Relaxed structures from a DFT study of an O vacancy near the interface of amorphous Al2O3 on amorphous SiO2

They can include metastable forms and reference structures, such as a clean host or a free molecule. Learned potentials proposed many of the starting structures, and made any amorphous part.

A periodic cell (Al104O295Si70, charge +2), relaxed in HSE06:
469
Lattice="11 11 0 -11 11 0 0 0 24.3453" pbc="T T T"
Al 2.377 8.384 0.045
Al -5.641 12.014 0.136
Al 5.352 12.006 0.116
Al 2.499 13.91 0.142
Al 2.373 19.417 0.053
Al 2.507 2.917 0.156
O 2.887 6.34 0.212
Si -3.892 7.418 0.237
O 2.87 17.347 0.214
Si 7.119 7.416 0.261
O 1.053 1.968 0.388
Si -2.118 5.156 0.402
O -6.826 8.726 0.37
O 4.174 8.714 0.359
O 1.044 12.953 0.372
Si -2.102 16.158 0.425
O -6.92 13.171 0.527
O 4.081 13.171 0.508
O -8.65 10.296 0.617
O 2.337 10.278 0.597
Al -4.992 15.818 0.598
Al 5.986 15.831 0.585
Al 0.842 11.217 0.749
Al -0.482 2.814 0.849
Al -10.149 11.23 0.763
Al -0.481 13.812 0.853
O -3.365 4.354 1.137
O 6.067 6.543 1.199
O -4.936 6.55 1.187
Al -1.169 7.769 1.2
O -2.925 8.317 1.229
O -1.535 12.53 1.206
O 9.469 12.525 1.191
O -3.345 15.354 1.165
Al -1.155 18.763 1.226
O 8.087 8.304 1.259
O -1.466 6.045 1.631
Al -7.185 10.035 1.61
Al 3.802 10.035 1.579
O 1.865 7.977 1.702
O 5.122 11.194 1.725
O -1.447 17.041 1.656
O 1.87 19.003 1.712
O 2.653 3.72 1.785
O -5.876 11.213 1.751
O 2.639 14.7 1.77
Al 2.397 6.304 1.943
Al 2.391 17.325 1.942
O -5.552 15.108 2.094
O 5.434 15.126 2.09
Al -6.82 13.951 2.192
Al 4.174 13.954 2.175
O -0.079 3.55 2.407
O -0.073 14.553 2.406
O -10.397 10.878 2.518
O 0.609 10.861 2.505
O -0.495 8.533 2.571
Al -2.493 12.264 2.575
Al 8.5 12.254 2.55
O -0.48 19.534 2.591
Al -3.607 9.104 2.796
Al 7.414 9.088 2.832
Al 1.248 9.191 2.846
O -3.519 10.845 2.783
O 7.482 10.831 2.769
Al -5.556 6.779 2.922
Al 5.452 6.764 2.93
Al 1.253 20.211 2.868
Al -3.875 4.103 2.977
Al -0.677 5.159 2.965
O 1.191 5.536 2.962
O 5.82 8.443 2.999
O -5.204 8.467 2.96
Al -3.86 15.105 3.006
Al -0.668 16.152 2.994
O 1.21 16.538 2.976
O -3.909 13.271 3.12
O 7.083 13.267 3.08
Al 1.523 3.693 3.195
O 3.704 6.419 3.203
O -7.943 9.905 3.188
O 3.062 9.872 3.162
Al 5.923 11.859 3.233
Al 1.526 14.681 3.194
O 3.701 17.434 3.185
Al -5.077 11.87 3.266
O 4.421 12.989 3.622
O -2.247 4.376 3.673
O -6.592 13.01 3.662
O -2.232 15.385 3.703
Al 0.303 0.898 3.924
O 1.655 2.005 3.892
Al 0.328 11.875 3.911
O 1.668 12.989 3.886
O -4.608 5.626 3.951
O -1.396 12.343 3.976
O 9.57 12.337 3.967
O -4.641 16.594 3.962
O -2.635 8.4 4.059
O -2.6 19.389 4.087
O -0.878 6.284 4.291
Al -0.829 8.012 4.292
O -0.83 17.274 4.327
Al -0.797 19.002 4.316
O 2.774 15.06 4.435
O 2.753 4.069 4.474
O 0.954 8.563 4.496
O 0.969 19.576 4.513
Al 3.868 10.293 4.65
Al -7.155 10.322 4.689
O 5.55 10.84 4.666
O -5.468 10.861 4.699
Al 3.079 5.744 4.783
Al 3.029 16.75 4.755
Al -7.874 13.342 5
Al 3.164 13.333 4.974
Al -1.928 5.206 5.285
Al -1.862 16.198 5.341
Al -1.631 2.34 5.403
O -0.126 3.207 5.449
Al -1.562 13.378 5.396
O -0.085 14.295 5.398
O -10.776 10.913 5.463
O 0.257 10.897 5.456
O -7.452 8.839 5.62
O 3.564 8.813 5.6
O 3.004 11.525 5.588
O -8.027 11.563 5.633
Al -4.799 5.952 5.768
Al 7.895 8.205 5.787
Al -3.151 8.265 5.753
O 4.396 16.702 5.82
Al -4.769 16.924 5.779
O 4.401 5.699 5.907
Al 1.874 8.352 5.927
O -2.985 17.386 6.036
Al 1.869 19.343 5.959
O -2.629 3.655 6.056
O -2.979 6.435 6.074
O 2.007 6.607 6.073
O -4.912 7.743 6.13
O -1.2 8.368 6.145
O 7.967 10.022 6.103
O -3.039 10.07 6.093
O -2.581 14.647 6.072
O 2.003 17.602 6.102
O 6.112 7.715 6.157
Al 6.512 11.038 6.193
Al -4.511 11.055 6.235
O -1.155 19.345 6.183
Al -1.311 10.437 6.412
Al 9.681 10.411 6.432
O -0.743 5.461 6.65
Al 1.609 11.147 6.569
Al -9.438 11.151 6.593
O 6.565 12.669 6.604
O -1.492 12.241 6.734
O 9.43 12.211 6.747
O -4.451 12.683 6.652
O 3.532 13.944 6.678
O -0.673 16.471 6.715
O -7.565 13.986 6.78
Al -6.279 8.544 6.879
Al 4.746 8.535 6.852
Al -0.163 3.897 7.017
Al 0.019 14.92 6.996
O -4.871 15.572 7.026
O 6.096 15.603 7.028
O 5.618 9.992 7.238
Al -3.833 14.164 7.164
Al 7.105 14.172 7.153
Al 4.371 4.487 7.317
O -5.392 9.996 7.267
Al 4.326 15.539 7.251
O -9.324 9.521 7.353
O 1.718 9.506 7.353
Al -1.348 6.886 7.462
Al -1.155 17.913 7.588
O 1.193 1.446 7.723
O 1.367 4.253 7.745
Al 1.76 5.936 7.702
O 1.305 12.414 7.727
O 1.575 15.229 7.68
Al 1.852 16.95 7.801
Al 2.305 2.812 8.201
O -0.887 10.467 8.158
O 10.114 10.473 8.181
Al 2.532 13.799 8.247
Al -0.568 1.294 8.326
O 0.375 6.942 8.33
Al -0.471 12.293 8.305
O 3.54 16.865 8.332
O -0.961 3.081 8.392
O 3.382 5.721 8.416
O -0.783 14.093 8.366
O 0.487 17.956 8.447
O -2.256 8.099 8.515
O 4.035 8.728 8.521
O -7.015 8.755 8.514
O -2.205 19.106 8.516
O -2.308 5.687 8.762
O -2.214 16.694 8.768
Al -8.577 9.399 9.014
Al 2.475 9.366 8.994
Al -5.312 9.595 9.004
Al 5.759 9.591 8.956
O -3.49 14.288 8.952
O 7.331 14.289 8.97
O 4.228 14.592 8.96
O -6.495 14.667 9.041
Al -2.091 9.71 9.185
Al 8.975 9.679 9.24
O -3.696 10.372 9.33
Al -1.895 15.053 9.328
Al -2.058 4.045 9.377
Al -3.28 6.995 9.43
O 7.351 10.337 9.358
Al -3.202 17.983 9.408
O -4.8 7.909 9.631
O 6.25 7.895 9.589
O 5.135 11.207 9.568
O -5.95 11.088 9.743
Al 5.792 14.648 9.816
Al -4.933 14.639 9.885
O 1.929 2.848 9.958
Al 0.344 7.061 10.05
O 2.538 10.81 10.021
O -8.585 10.894 9.95
O 1.963 13.663 9.959
Al 4.002 5.155 10.06
Al 3.686 16.34 10.123
O -0.17 1.054 10.169
O -0.159 11.978 10.162
O 1.751 16.427 10.189
Al 0.694 17.866 10.226
O 1.783 8.233 10.258
O 1.884 19.218 10.301
O 5.57 16.274 10.396
O 1.607 5.827 10.545
Al -4.339 11.599 10.544
Al 6.715 11.639 10.463
O -5.216 16.292 10.452
O -1.463 9.828 10.785
O 9.56 9.865 10.842
Al 1.521 12.211 10.842
Al -9.417 12.282 10.794
O -1.185 4.196 10.896
O 4.018 6.848 10.944
Al 4.089 11.192 10.924
O -2.705 12.165 10.943
O 8.301 12.204 10.929
O -1.135 15.128 10.893
Al -6.994 10.827 11.122
O -5.029 13.376 11.117
O 5.853 13.363 11.074
O -3.188 17.778 11.142
O 3.974 17.872 11.112
O -3.293 6.7 11.161
Al -5.188 6.963 11.228
Al 5.916 6.995 11.194
O -0.817 7.306 11.211
Si -1.347 11.361 11.196
Si 9.677 11.409 11.208
O -0.655 18.238 11.189
Si 2.482 7.101 11.258
Al 1.514 14.935 11.286
Al 1.49 3.984 11.404
Si 2.904 18.982 11.626
O 3.327 4.266 11.669
O 3.319 15.117 11.684
O -7.359 9.331 11.888
O 5.654 10.87 11.864
O -5.216 10.915 11.974
O -7.927 12.011 12.046
O -3.418 3.922 12.132
O 3.029 11.847 12.124
O 0.923 2.372 12.186
Si -2.055 7.061 12.193
O 0.942 13.325 12.203
O -3.361 14.937 12.182
Si -1.911 18.055 12.158
Si -1.852 4.274 12.376
Si -1.78 15.256 12.376
Si -4.517 13.934 12.61
Si 6.406 13.946 12.555
O 0.912 15.904 12.632
O 5.971 7.835 12.721
O -0.783 11.561 12.695
O 10.2 11.613 12.716
O 0.947 4.847 12.831
O 2.064 7.269 12.773
O -5.045 7.755 12.796
O 1.98 18.341 12.759
O -1.725 16.716 13.034
O -1.79 5.725 13.056
O -2.503 8.236 13.182
O -2.423 19.201 13.165
Si -0.23 2.006 13.323
Si 3.753 4.063 13.284
Si -0.222 12.955 13.319
O -5.65 14.877 13.284
O 5.319 14.862 13.309
Si 3.707 15.011 13.278
O -1.32 3.163 13.379
Si 6.037 11.205 13.443
O 6.797 12.638 13.416
O -1.275 14.14 13.392
Si -4.936 11.246 13.533
O -4.138 12.676 13.544
Si 1.642 16.957 13.578
Si 1.686 5.947 13.713
Si -7.78 12.135 13.685
Si -4.003 8.4 13.835
Si 7.07 8.399 13.766
Si 3.219 12.058 13.759
O -7.881 13.729 13.947
O 6.914 10.016 14
O 3.149 13.649 13.987
O 3.079 16.286 14.043
O 3.163 5.325 14.108
O -4.172 10.002 14.16
O 4.632 11.418 14.188
O -6.377 11.54 14.193
O -8.903 11.258 14.417
O 2.115 11.176 14.5
O 0.689 17.393 14.776
O 0.137 1.774 14.861
O 0.748 6.487 14.865
O 0.14 12.705 14.855
O 6.945 7.74 15.222
O -4.039 7.703 15.281
Si 1.041 11.626 15.639
Si -9.951 11.66 15.593
O 0.235 21.401 16.127
O 0.223 10.386 16.2
Si -0.009 17.529 16.209
Si -0.015 6.554 16.279
O -1.188 5.451 16.442
O -1.192 16.445 16.439
O -0.637 19.009 16.406
O -0.673 8.015 16.485
Si 6.832 7.842 16.832
O -9.159 12.342 16.791
O 1.838 12.346 16.808
Si -4.155 7.831 16.884
O 5.378 7.28 17.249
Si -0.315 20.356 17.235
O -5.608 7.27 17.299
O -3.913 9.408 17.314
Si -0.332 9.356 17.316
O 7.072 9.418 17.262
O 1.142 17.297 17.299
O 1.126 6.308 17.372
O -3.211 17.729 17.5
O -3.199 6.72 17.56
O -2.87 12.186 17.596
O 8.138 12.184 17.577
O 1.699 3.76 17.675
Si -2.165 5.506 17.75
O 1.704 14.759 17.685
Si -2.172 16.524 17.738
O -2.818 4.004 17.913
O -7.803 8.317 17.933
O 3.192 8.313 17.933
O -2.818 15.018 17.926
O 9.424 9.974 18.006
Si 7.945 10.586 18.044
Si 1.866 2.231 18.119
O -1.577 9.992 18.092
Si -3.062 10.594 18.087
Si 1.87 13.235 18.135
Si 1.856 5.233 18.306
O 3.412 5.681 18.31
Si -6.8 7.109 18.337
Si 4.207 7.104 18.313
Si 1.845 16.248 18.282
O 3.401 16.69 18.326
O 0.714 20.021 18.414
O 0.707 9.001 18.477
Si -3.005 13.529 18.573
Si 7.997 13.517 18.564
O -7.707 13.017 18.848
O 3.299 13.01 18.857
O -1.256 6.025 18.99
Si -8.803 9.007 18.988
Si 2.206 8.993 19.009
O -1.289 17.075 18.985
O 0.74 1.705 19.18
O -8.364 10.518 19.234
O 2.634 10.508 19.247
O 0.747 12.703 19.193
O -4.489 13.305 19.217
O 6.516 13.281 19.208
O -3.749 10.782 19.55
O 7.264 10.759 19.514
O 1.103 5.196 19.745
O 1.07 16.234 19.709
O -1.957 2.443 19.823
O -1.957 13.441 19.829
O -6.305 7.281 19.884
O 4.724 7.263 19.855
Si -7.682 11.795 19.912
Si 3.324 11.786 19.918
Si 6.328 11.945 20.127
Si -4.683 11.976 20.146
O -6.182 11.431 20.237
O 4.826 11.406 20.221
Si -0.344 5.717 20.292
Si -0.37 16.742 20.279
O 2.31 19.135 20.35
O 2.346 8.112 20.36
Si 0.783 1.392 20.787
Si 0.792 12.407 20.803
O -1.299 4.7 21.095
Si -7.371 7.54 21.082
Si 3.674 7.515 21.069
O -1.321 15.709 21.069
Si -1.433 3.126 21.209
O -8.637 12.22 21.173
O 2.374 12.218 21.182
Si -1.425 14.135 21.207
O -0.053 0.111 21.273
O -0.056 11.141 21.306
O -0.023 6.833 21.375
O -0.037 17.83 21.39
O 0.086 13.647 21.544
O 0.067 2.613 21.552
O 6.636 12.32 21.637
O -4.378 12.366 21.653
O 3.385 6.192 21.934
O 3.344 17.212 21.94
O 4.307 8.621 22.057
O -6.745 8.651 22.072
O -1.078 8.977 22.105
O -1.086 19.972 22.128
O -2.433 2.811 22.43
O -2.405 13.803 22.441
Si -0.917 10.511 22.537
Si 10.101 10.511 22.532
Si 0 7.869 22.596
Si -0.005 18.865 22.612
O -2.362 11.196 22.735
O 8.664 11.206 22.736
Si -3.289 12.505 22.816
Si 7.712 12.494 22.806
O 1.508 8.34 22.93
O 1.501 19.345 22.939
O 2.497 4.072 23.265
Si 3.438 5.364 23.314
O 2.481 15.075 23.261
Si 3.412 16.374 23.313
Si -5.969 9.162 23.355
Si 5.045 9.152 23.353
O -5.882 10.73 23.389
O 5.099 10.722 23.372
O -4.564 8.362 23.505
O 6.457 8.373 23.535
O -6.035 15.908 23.623
O 4.943 15.921 23.612
O -3.025 6.226 23.875
O -3.016 17.223 23.898
O -0.54 7.354 24.031
O -0.199 10.509 23.967
O -0.162 21.53 23.95
O -0.537 18.352 24.051
O -1.011 4.169 24.23
O -4.115 12.737 24.184
O 6.882 12.72 24.171
O -1.003 15.173 24.236

A periodic cell (Al104O295Si70, charge +1, net moment 1 μB), relaxed in HSE06:
469
Lattice="11 11 0 -11 11 0 0 0 24.3453" pbc="T T T"
Al 2.371 8.409 0.045
Al 2.375 19.414 0.049
Al -5.641 12.003 0.132
Al 5.352 12.009 0.119
Al 2.497 13.911 0.144
Al 2.502 2.906 0.15
O 2.875 6.34 0.206
O 2.876 17.342 0.208
Si -3.886 7.411 0.258
Si 7.122 7.421 0.265
O 1.046 1.954 0.382
Si -2.112 5.148 0.421
O -6.823 8.717 0.363
O 4.171 8.719 0.359
O 1.041 12.959 0.373
Si -2.111 16.158 0.423
O -6.921 13.162 0.516
O 4.071 13.162 0.51
O -8.64 10.293 0.61
O 2.347 10.292 0.602
Al -5.006 15.825 0.596
Al 5.993 15.819 0.594
Al -10.141 11.219 0.772
Al 0.846 11.223 0.758
Al -0.484 2.806 0.859
Al -0.488 13.81 0.857
O -3.358 4.353 1.157
O -4.941 6.542 1.191
O 6.061 6.549 1.19
Al -1.16 7.758 1.22
O -1.539 12.523 1.203
O 9.46 12.524 1.21
O -3.357 15.356 1.154
Al -1.153 18.759 1.234
O -2.919 8.302 1.254
O 8.091 8.306 1.263
O -1.445 6.033 1.643
Al -7.181 10.023 1.61
Al 3.811 10.036 1.593
O 1.856 7.992 1.696
O -5.869 11.195 1.741
O 5.133 11.198 1.73
O -1.455 17.038 1.654
O 1.869 18.997 1.703
O 2.64 3.695 1.777
O 2.638 14.699 1.771
Al 2.387 6.317 1.936
Al 2.388 17.317 1.938
O -5.565 15.108 2.086
O 5.435 15.104 2.086
Al -6.827 13.946 2.187
Al 4.169 13.946 2.179
O -0.076 3.55 2.407
O -0.083 14.544 2.41
O -10.385 10.861 2.523
O 0.607 10.867 2.51
O -0.492 8.528 2.589
Al -2.498 12.262 2.574
Al 8.509 12.263 2.586
O -0.477 19.521 2.602
Al -3.594 9.092 2.832
Al 7.416 9.093 2.84
O -3.514 10.835 2.785
O 7.49 10.837 2.79
Al -5.563 6.771 2.927
Al 5.439 6.774 2.924
Al 1.247 9.196 2.859
Al 1.259 20.19 2.878
Al -3.87 4.108 3.003
Al -0.678 5.147 2.995
O 1.202 5.536 2.967
O -5.193 8.454 2.972
O 5.817 8.453 2.982
Al -3.87 15.106 3.001
Al -0.681 16.145 2.995
O 1.193 16.534 2.953
O -3.918 13.268 3.102
O 7.087 13.269 3.107
Al 1.522 3.685 3.201
O 3.693 6.437 3.18
O -7.934 9.878 3.187
O 3.064 9.879 3.171
Al 1.52 14.687 3.193
O 3.691 17.431 3.188
Al -5.078 11.86 3.261
Al 5.925 11.863 3.25
O -6.589 12.989 3.64
O 4.41 12.986 3.631
O -2.241 4.382 3.697
O -2.243 15.378 3.7
Al 0.32 0.874 3.933
O 1.649 2.002 3.913
O -4.633 5.606 3.939
Al 0.31 11.884 3.919
O 1.65 12.999 3.897
O -4.634 16.606 3.934
O -1.412 12.352 3.979
O 9.599 12.352 3.988
O -2.614 8.396 4.091
O -2.598 19.397 4.095
O -0.839 6.272 4.324
Al -0.812 7.999 4.32
O -0.835 17.262 4.331
Al -0.798 18.99 4.332
O 2.771 4.066 4.441
O 2.762 15.066 4.438
O 0.967 8.564 4.502
O 0.975 19.556 4.522
Al -7.14 10.293 4.691
Al 3.862 10.296 4.67
O -5.456 10.841 4.69
O 5.546 10.841 4.679
Al 3.033 5.753 4.76
Al 3.038 16.75 4.773
Al -7.847 13.339 4.996
Al 3.149 13.339 4.984
Al -1.869 5.193 5.344
Al -1.873 16.186 5.347
Al -1.589 2.383 5.414
O -0.132 3.334 5.415
Al -1.599 13.369 5.416
O -0.126 14.294 5.428
O -10.752 10.9 5.471
O 0.239 10.898 5.452
O -7.442 8.81 5.624
O 3.561 8.816 5.614
O -8.009 11.538 5.613
O 2.989 11.534 5.597
O 4.4 5.725 5.821
Al -4.78 5.934 5.766
Al -3.122 8.217 5.796
Al 7.901 8.211 5.798
O 4.407 16.694 5.825
Al -4.779 16.94 5.755
Al 1.873 8.337 5.94
O -2.995 6.393 6.019
O -2.998 17.386 6.015
Al 1.874 19.333 5.972
O -2.621 3.654 6.075
O 1.99 6.599 6.098
O -3.036 10.035 6.115
O 7.985 10.038 6.114
O -2.623 14.646 6.078
O 2.002 17.589 6.115
O -4.9 7.722 6.167
O 6.114 7.728 6.159
O -1.164 8.351 6.179
Al -4.503 11.033 6.234
Al 6.514 11.032 6.209
O -1.158 19.332 6.191
Al -1.314 10.418 6.432
Al 9.698 10.443 6.444
Al -9.405 11.154 6.601
Al 1.585 11.156 6.569
O -4.441 12.667 6.63
O 6.569 12.66 6.623
O -0.694 5.493 6.727
O -1.512 12.223 6.739
O 9.498 12.246 6.746
O -7.482 13.972 6.701
O 3.515 13.953 6.69
O -0.696 16.471 6.725
Al -6.273 8.524 6.893
Al 4.737 8.521 6.872
Al -0.029 3.934 7.028
Al -0.031 14.914 7.031
O -4.912 15.597 7.015
O 6.098 15.585 7.032
O 5.617 9.988 7.248
Al -3.898 14.174 7.16
Al 7.116 14.164 7.16
Al 4.328 4.563 7.26
O 1.691 9.515 7.337
O -5.407 9.994 7.266
Al 4.336 15.535 7.264
O -9.312 9.514 7.36
Al -1.2 6.924 7.593
Al -1.165 17.913 7.6
O 1.269 1.463 7.716
O 1.536 4.248 7.693
O 1.271 12.427 7.725
O 1.533 15.218 7.702
Al 1.826 5.961 7.8
Al 1.841 16.932 7.815
O -0.893 10.47 8.179
O 10.123 10.495 8.188
Al -0.491 1.325 8.334
Al 2.504 2.823 8.253
O 3.523 5.904 8.318
Al -0.506 12.295 8.318
Al 2.512 13.799 8.252
O 3.534 16.852 8.332
O -0.873 3.118 8.38
O -0.878 14.089 8.381
O 0.464 6.983 8.452
O -2.256 8.118 8.505
O -7.012 8.743 8.526
O 4.011 8.757 8.523
O 0.478 17.946 8.456
O -2.205 19.12 8.528
O -2.287 5.702 8.746
O -2.267 16.694 8.75
Al -8.578 9.38 9.025
Al 2.433 9.369 8.97
Al -5.314 9.6 9.006
Al 5.744 9.593 8.969
O -3.654 14.322 8.964
O 7.362 14.287 8.968
O 4.246 14.598 8.979
O -6.759 14.663 8.987
Al -2.096 9.71 9.209
Al 8.964 9.707 9.237
Al -2.024 4.059 9.337
O -3.705 10.386 9.328
Al -2.021 15.043 9.337
Al -3.265 6.998 9.402
O 7.336 10.367 9.357
Al -3.222 17.999 9.402
O -4.79 7.906 9.621
O 6.245 7.91 9.595
O -5.973 11.102 9.729
O 5.081 11.134 9.657
Al 5.826 14.636 9.828
Al -5.179 14.668 9.846
O 1.935 2.744 9.952
O 2.468 10.811 10.002
O -8.6 10.854 9.985
O 1.951 13.668 9.959
Al 3.707 5.349 10.097
Al 3.711 16.32 10.122
O -0.189 1.057 10.185
O 1.771 5.486 10.187
Al 0.655 6.871 10.224
O -0.183 11.992 10.171
O 1.76 16.42 10.188
Al 0.69 17.851 10.234
O 1.867 8.254 10.318
O 1.893 19.19 10.308
O -5.415 16.313 10.409
O 5.608 16.268 10.4
Al -4.362 11.636 10.52
Al 6.672 11.62 10.52
O -1.504 9.845 10.819
O 9.553 9.864 10.843
Al 1.515 12.207 10.83
Al -9.43 12.253 10.822
O -1.246 4.16 10.891
O -2.728 12.205 10.922
O -1.221 15.135 10.882
Al 4.023 10.952 11.007
O 8.266 12.175 10.999
O -3.222 6.735 11.131
O 4.025 6.981 11.071
Al -7.002 10.817 11.124
O -5.101 13.413 11.105
O 5.883 13.362 11.094
O -3.223 17.732 11.135
O 4.002 17.849 11.116
Al -5.147 6.959 11.217
Al 5.888 6.973 11.191
O -0.674 7.244 11.204
Si -1.38 11.385 11.2
Si 9.661 11.407 11.225
O -0.681 18.224 11.169
Al 1.536 3.98 11.293
Al 1.524 14.93 11.282
Si 2.91 8.008 11.598
Si 2.927 18.957 11.621
O 3.334 4.199 11.691
O 3.322 15.107 11.692
O -7.329 9.304 11.879
O 5.653 10.842 11.926
O -5.221 10.925 11.95
Si -1.957 7.062 12.149
O 2.998 11.783 12.142
O -7.936 11.978 12.078
Si -1.936 18.042 12.14
O 0.941 2.403 12.197
O -3.432 3.933 12.226
O 0.935 13.328 12.198
O -3.414 14.972 12.213
Si -1.858 4.274 12.383
Si -1.831 15.262 12.374
O 0.934 5.019 12.599
Si 6.403 13.93 12.589
Si -4.571 13.96 12.599
O 0.903 15.908 12.615
O 5.975 7.826 12.732
O -0.82 11.586 12.701
O 10.225 11.621 12.721
O 2.063 7.446 12.817
O -4.987 7.757 12.776
O 2.002 18.327 12.764
O -1.773 5.732 13.043
O -1.739 16.721 13.037
O -2.427 8.236 13.146
O -2.432 19.207 13.136
Si -0.207 2.021 13.32
Si 3.718 4.05 13.285
Si -0.237 12.974 13.31
O 5.297 14.831 13.34
O -5.679 14.883 13.333
Si 3.693 14.983 13.286
O -1.284 3.188 13.397
O -1.291 14.158 13.387
Si -4.921 11.247 13.507
Si 6.028 11.19 13.492
O 6.779 12.627 13.469
O -4.153 12.69 13.508
Si 1.667 6.019 13.59
Si 1.638 16.946 13.572
Si -7.766 12.121 13.71
Si -3.927 8.407 13.792
Si 7.073 8.393 13.771
Si 3.2 12.026 13.767
O 3.121 13.618 13.981
O -7.881 13.712 13.991
O 3.094 5.339 14.052
O -4.114 10.013 14.105
O 6.904 10.001 14.058
O 3.057 16.253 14.058
O 4.61 11.395 14.225
O -6.355 11.515 14.196
O -8.874 11.235 14.457
O 2.095 11.153 14.524
O 0.694 6.465 14.769
O 0.134 12.721 14.846
O 0.683 17.393 14.767
O 0.16 1.772 14.859
O 6.978 7.71 15.223
O -3.987 7.726 15.252
Si 1.016 11.636 15.64
Si -9.945 11.653 15.599
O 0.23 21.395 16.126
Si -0.013 6.543 16.206
O 0.187 10.407 16.21
Si -0.009 17.53 16.202
O -1.19 5.449 16.419
O -0.656 8.008 16.448
O -1.185 16.439 16.44
O -0.643 19.005 16.411
Si -4.142 7.838 16.849
Si 6.852 7.832 16.829
O -9.175 12.323 16.821
O 1.811 12.358 16.811
O 5.392 7.289 17.248
Si -0.307 20.351 17.237
O 1.15 6.289 17.279
O -5.603 7.285 17.26
Si -0.335 9.338 17.303
O -3.911 9.413 17.296
O 7.097 9.41 17.253
O 1.147 17.308 17.291
O -3.203 6.719 17.539
O -3.206 17.715 17.514
O -2.838 12.171 17.606
O 8.152 12.181 17.57
O 1.705 3.754 17.675
Si -2.157 5.515 17.73
O 1.711 14.774 17.686
Si -2.161 16.514 17.741
O -2.802 4.008 17.912
O -7.778 8.348 17.935
O 3.208 8.325 17.933
O -2.8 15.006 17.929
O 9.44 9.972 18.022
Si 7.96 10.582 18.038
Si 1.866 2.23 18.132
O -1.579 9.947 18.105
Si -3.051 10.579 18.086
Si 1.866 13.249 18.134
Si 1.861 5.245 18.26
O 3.418 5.69 18.281
Si -6.781 7.126 18.316
Si 4.216 7.109 18.306
Si 1.856 16.266 18.274
O 3.412 16.711 18.304
O 0.729 20.012 18.41
O 0.717 8.978 18.455
Si -2.987 13.516 18.577
Si 8.011 13.517 18.555
O 3.299 13.015 18.845
O -7.703 13.015 18.855
O -1.251 6.054 18.966
Si -8.792 9.009 18.996
Si 2.21 8.997 19.002
O -1.276 17.066 18.987
O 0.747 1.721 19.208
O 2.617 10.519 19.237
O 0.748 12.729 19.203
O -4.476 13.29 19.209
O 6.527 13.28 19.197
O -8.382 10.522 19.276
O -3.748 10.767 19.545
O 7.266 10.753 19.501
O 1.11 5.247 19.702
O 1.092 16.255 19.709
O -1.947 2.435 19.815
O -1.947 13.437 19.84
O -6.28 7.277 19.866
O 4.721 7.253 19.854
Si -7.679 11.802 19.929
Si 3.324 11.79 19.904
Si 6.332 11.941 20.111
Si -4.676 11.965 20.141
O -6.178 11.426 20.234
O 4.828 11.403 20.194
Si -0.338 5.74 20.267
Si -0.353 16.747 20.28
O 2.332 19.117 20.344
O 2.352 8.125 20.358
Si 0.794 1.403 20.813
Si 0.8 12.407 20.807
O -1.284 4.703 21.053
Si -7.344 7.526 21.07
Si 3.673 7.514 21.069
O -1.292 15.705 21.072
Si -1.435 3.135 21.197
O -8.621 12.248 21.193
O 2.385 12.224 21.175
Si -1.419 14.134 21.218
O -0.018 0.108 21.302
O -0.036 11.128 21.294
O -0.026 6.836 21.376
O -0.04 17.844 21.387
O 0.054 2.611 21.575
O 6.637 12.303 21.623
O -4.369 12.358 21.646
O 0.084 13.63 21.569
O 3.373 6.192 21.93
O 3.369 17.201 21.932
O -6.716 8.635 22.063
O 4.315 8.616 22.057
O -1.078 8.98 22.109
O -1.091 19.983 22.137
O -2.464 2.845 22.401
O -2.419 13.819 22.44
Si -0.902 10.515 22.533
Si 10.11 10.519 22.548
Si -0.001 7.871 22.601
Si -0.006 18.874 22.615
O -2.339 11.214 22.723
O 8.687 11.246 22.734
Si -3.286 12.508 22.813
Si 7.706 12.515 22.793
O 1.508 8.346 22.926
O 1.504 19.35 22.932
O 2.493 4.066 23.262
Si 3.427 5.364 23.313
O 2.491 15.072 23.256
Si 3.426 16.369 23.312
Si -5.956 9.152 23.354
Si 5.046 9.154 23.355
O -5.877 10.722 23.378
O 5.101 10.725 23.372
O -4.549 8.36 23.522
O 6.462 8.383 23.538
O -6.043 15.913 23.615
O 4.954 15.913 23.615
O -3.015 6.222 23.894
O -3.012 17.232 23.895
O -0.537 7.364 24.04
O -0.18 10.518 23.959
O -0.171 21.514 23.975
O -0.531 18.357 24.055
O -1.018 4.155 24.23
O -4.115 12.727 24.178
O 6.871 12.74 24.152
O -1.01 15.171 24.238
